Relaxed structures: Fm-3m KCl(100) on P-3m1 SrMg2As2(10-11)

8 cells of KCl(100) on 4 of SrMg2As2(10-11), with [01-1] along [2-1-1-3]; the film is strained by −2.3% and −3.8% in the plane and +0.8% along its normal. The learned potential PET-MAD placed the film on the substrate, for up to three pairs of terminations. DFT then relaxed up to 6 Å on each side of the interface, with the rest of the substrate held and the rest of the film rigid, and the same atoms of each slab alone.

The interface (48 As, 48 Cl, 48 K, 48 Mg and 24 Sr atoms), relaxed in r2SCAN+rVV10:
216
Lattice="2.201 8.3142 0 -15.4069 8.3142 0 0 0 50.4" pbc="T T F"
Mg -6.604 4.292 6.86
Mg -2.203 4.292 6.86
Mg -13.208 12.606 6.86
Mg -8.806 12.606 6.86
As -8.805 5.594 7.273
As -4.403 5.594 7.273
As -0.001 5.594 7.273
As -11.006 13.909 7.273
Sr -11.007 7.932 7.539
Sr -6.605 7.932 7.539
Sr -2.203 7.932 7.539
Sr -13.208 16.247 7.539
As -2.203 1.861 7.772
As -13.208 10.175 7.772
As -8.806 10.175 7.772
As -4.404 10.175 7.772
Mg -4.403 3.101 8.61
Mg -0.001 3.102 8.61
Mg -11.006 11.416 8.61
Mg -6.604 11.416 8.61
Mg -8.805 6.01 9.918
Mg -4.402 6.01 9.918
Mg -0.001 6.01 9.918
Mg -11.006 14.324 9.918
As -11.007 7.33 10.666
As -6.605 7.331 10.666
As -2.203 7.331 10.666
As -13.208 15.645 10.666
Sr -2.203 1.328 10.939
Sr -13.208 9.642 10.939
Sr -8.806 9.642 10.939
Sr -4.404 9.642 10.939
As -4.403 3.625 11.208
As -0.001 3.625 11.208
As -11.006 11.939 11.208
As -6.604 11.939 11.208
Mg -6.603 4.927 11.93
Mg -2.201 4.927 11.93
Mg -13.206 13.241 11.93
Mg -8.804 13.241 11.93
Mg -11.005 7.78 13.317
Mg -6.603 7.78 13.317
Mg -2.201 7.78 13.317
Mg -13.206 16.094 13.317
As -13.206 9.079 14.077
As -8.804 9.079 14.077
As -4.402 9.079 14.077
As 0 9.079 14.077
Sr -4.402 3.07 14.317
Sr 0 3.07 14.317
Sr -11.005 11.384 14.317
Sr -6.603 11.384 14.317
As -6.603 5.376 14.558
As -2.201 5.376 14.558
As -13.206 13.69 14.558
As -8.804 13.69 14.558
Mg -8.804 6.675 15.317
Mg -4.402 6.675 15.317
Mg 0 6.675 15.317
Mg -11.005 14.989 15.317
Mg -2.201 1.213 16.705
Mg -13.206 9.528 16.705
Mg -8.804 9.528 16.705
Mg -4.402 9.528 16.705
As -4.402 2.513 17.465
As 0 2.513 17.465
As -11.005 10.827 17.465
As -6.603 10.827 17.465
Sr -6.603 4.818 17.705
Sr -2.201 4.818 17.705
Sr -13.206 13.132 17.705
Sr -8.804 13.132 17.705
As -8.804 7.124 17.946
As -4.402 7.124 17.946
As 0 7.124 17.946
As -11.005 15.438 17.946
Mg 0 0.109 18.705
Mg -11.005 8.423 18.705
Mg -6.603 8.423 18.705
Mg -2.201 8.423 18.705
Mg -4.402 2.961 20.093
Mg 0 2.961 20.093
Mg -11.005 11.276 20.093
Mg -6.603 11.276 20.093
As -6.615 4.25 20.823
As -2.193 4.284 20.822
As -13.2 12.598 20.827
As -8.811 12.567 20.836
Sr -8.829 6.545 21.11
Sr -4.414 6.542 21.093
Sr 0.025 6.588 21.078
Sr -10.996 14.891 21.11
As -6.617 8.84 21.34
As -2.182 8.882 21.336
As 0.022 0.576 21.35
As -11.011 8.864 21.353
Mg -2.164 1.905 22.099
Mg -4.422 10.147 22.061
Mg -13.188 10.217 22.104
Mg -8.81 10.156 22.084
Mg -6.666 4.717 23.432
Mg -2.117 4.819 23.437
Mg -13.16 13.133 23.436
Mg -8.813 13.029 23.455
As 0.034 6.168 24.242
As -8.855 5.909 24.347
As -4.436 5.981 24.26
As -10.999 14.359 24.322
Sr -2.216 8.29 24.377
Sr 0.024 0.11 24.517
Sr -6.686 8.158 24.481
Sr -11.049 8.283 24.546
As -2.068 2.399 24.722
As -8.806 10.543 24.706
As -4.381 10.516 24.68
As -13.161 10.702 24.725
Mg -4.35 3.479 24.929
Mg -6.573 11.739 25.302
Mg 0.147 3.822 25.357
Mg -10.932 11.939 25.358
K -10.014 5.606 27.68
Cl -11.475 8.102 27.677
K -11.954 14.717 27.668
Cl -0.259 0.612 27.756
K -5.88 4.562 27.765
Cl 0.706 4.645 27.778
Cl -7.313 7.218 27.76
K -0.635 7.388 27.802
K -4.714 8.632 27.86
K -8.887 9.698 27.928
Cl -6.342 11.359 27.854
Cl -10.551 12.162 27.874
K -1.931 3.237 28.043
Cl -2.205 10.07 27.977
K -13.12 10.487 28.01
Cl -3.228 5.971 28.099
Cl -10.026 5.467 30.902
K -7.394 7.02 30.943
Cl -11.943 14.79 30.885
K -0.256 0.746 30.984
Cl -5.902 4.418 30.969
K 0.839 4.916 30.989
Cl -0.639 7.516 30.986
K -11.53 8.041 30.961
Cl -4.815 8.594 31.014
Cl -8.927 9.622 31.014
K -2.191 10.116 31.037
K -6.301 11.194 31.012
K -10.429 12.216 31.029
Cl -1.753 3.346 31.082
K -3.281 5.98 31.078
Cl -13.041 10.634 31.053
Cl -0.251 0.774 34.14
K -1.764 3.373 34.14
K -5.891 4.412 34.14
Cl 0.85 4.931 34.14
K -10.018 5.451 34.14
Cl -3.277 5.971 34.14
Cl -7.404 7.01 34.14
K -0.663 7.53 34.14
Cl -11.531 8.049 34.14
K -4.79 8.569 34.14
K -8.917 9.608 34.14
Cl -2.177 10.128 34.14
K -13.044 10.647 34.14
Cl -6.303 11.167 34.14
Cl -10.43 12.206 34.14
K -11.943 14.805 34.14
K -0.251 0.774 37.284
Cl -1.764 3.373 37.284
Cl -5.891 4.412 37.284
K 0.85 4.931 37.284
Cl -10.018 5.451 37.284
K -3.277 5.971 37.284
K -7.404 7.01 37.284
Cl -0.663 7.53 37.284
K -11.531 8.049 37.284
Cl -4.79 8.569 37.284
Cl -8.917 9.608 37.284
K -2.177 10.128 37.284
Cl -13.044 10.647 37.284
K -6.303 11.167 37.284
K -10.43 12.206 37.284
Cl -11.943 14.805 37.284
Cl -0.246 0.781 40.426
K -1.757 3.38 40.426
K -5.884 4.419 40.426
Cl 0.855 4.938 40.426
K -10.011 5.458 40.426
Cl -3.272 5.977 40.426
Cl -7.399 7.017 40.426
K -0.656 7.537 40.426
Cl -11.526 8.056 40.426
K -4.783 8.576 40.426
K -8.91 9.615 40.426
Cl -2.172 10.135 40.426
K -13.037 10.654 40.426
Cl -6.298 11.174 40.426
Cl -10.425 12.213 40.426
K -11.936 14.812 40.426
K -0.25 0.78 43.542
K 0.85 4.938 43.542
K -3.277 5.977 43.542
K -7.403 7.016 43.542
K -11.53 8.055 43.542
K -2.176 10.134 43.542
K -6.303 11.173 43.542
K -10.43 12.212 43.542
Cl -1.764 3.38 43.566
Cl -5.891 4.419 43.566
Cl -10.018 5.458 43.566
Cl -0.663 7.537 43.566
Cl -4.79 8.576 43.566
Cl -8.917 9.615 43.566
Cl -13.044 10.654 43.566
Cl -11.943 14.812 43.566

The strained slab of Fm-3m KCl(100) alone (48 Cl and 48 K atoms), relaxed in r2SCAN+rVV10:
96
Lattice="2.201 8.3142 0 -15.4069 8.3142 0 0 0 28.8" pbc="T T F"
Cl -3.262 5.986 6.549
Cl -7.389 7.027 6.547
Cl -2.165 10.142 6.547
Cl -10.418 12.224 6.55
Cl -0.236 0.791 6.55
K -1.752 3.386 6.58
K -5.873 4.428 6.573
Cl 0.86 4.954 6.559
K -10.007 5.47 6.574
K -0.647 7.543 6.564
Cl -11.518 8.071 6.553
K -4.776 8.584 6.577
K -8.897 9.626 6.574
K -13.032 10.669 6.577
Cl -6.289 11.188 6.554
K -11.926 14.821 6.579
K -0.241 0.78 9.685
Cl -1.754 3.381 9.69
Cl -5.879 4.422 9.69
K 0.861 4.943 9.689
Cl -10.01 5.46 9.688
K -3.262 5.98 9.69
K -7.393 7.018 9.684
Cl -0.653 7.54 9.685
K -11.519 8.059 9.687
Cl -4.779 8.576 9.69
Cl -8.904 9.618 9.69
K -2.164 10.135 9.683
Cl -13.036 10.657 9.689
K -6.288 11.178 9.69
K -10.422 12.213 9.684
Cl -11.93 14.814 9.691
Cl -0.24 0.779 12.827
K -1.753 3.377 12.827
K -5.88 4.416 12.827
Cl 0.861 4.936 12.827
K -10.007 5.455 12.827
Cl -3.266 5.975 12.827
Cl -7.393 7.014 12.827
K -0.653 7.534 12.827
Cl -11.52 8.053 12.827
K -4.779 8.573 12.827
K -8.906 9.612 12.827
Cl -2.166 10.132 12.827
K -13.033 10.652 12.827
Cl -6.293 11.171 12.827
Cl -10.419 12.211 12.827
K -11.933 14.809 12.827
K -0.24 0.779 15.971
Cl -1.753 3.377 15.971
Cl -5.88 4.416 15.971
K 0.861 4.936 15.971
Cl -10.007 5.455 15.971
K -3.266 5.975 15.971
K -7.393 7.014 15.971
Cl -0.653 7.534 15.971
K -11.52 8.053 15.971
Cl -4.779 8.573 15.971
Cl -8.906 9.612 15.971
K -2.166 10.132 15.971
Cl -13.033 10.652 15.971
K -6.293 11.171 15.971
K -10.419 12.211 15.971
Cl -11.933 14.809 15.971
Cl -0.235 0.785 19.113
K -1.746 3.384 19.113
K -5.873 4.423 19.113
Cl 0.866 4.942 19.113
K -10 5.462 19.113
Cl -3.261 5.982 19.113
Cl -7.388 7.021 19.113
K -0.645 7.541 19.113
Cl -11.515 8.06 19.113
K -4.772 8.58 19.113
K -8.899 9.619 19.113
Cl -2.161 10.139 19.113
K -13.026 10.659 19.113
Cl -6.288 11.178 19.113
Cl -10.415 12.217 19.113
K -11.925 14.816 19.113
K -0.239 0.785 22.229
K 0.861 4.942 22.229
K -3.266 5.981 22.229
K -7.392 7.02 22.229
K -11.519 8.059 22.229
K -2.165 10.138 22.229
K -6.292 11.177 22.229
K -10.419 12.217 22.229
Cl -1.753 3.384 22.253
Cl -5.88 4.423 22.253
Cl -10.007 5.462 22.253
Cl -0.652 7.541 22.253
Cl -4.779 8.58 22.253
Cl -8.906 9.619 22.253
Cl -13.033 10.659 22.253
Cl -11.933 14.816 22.253
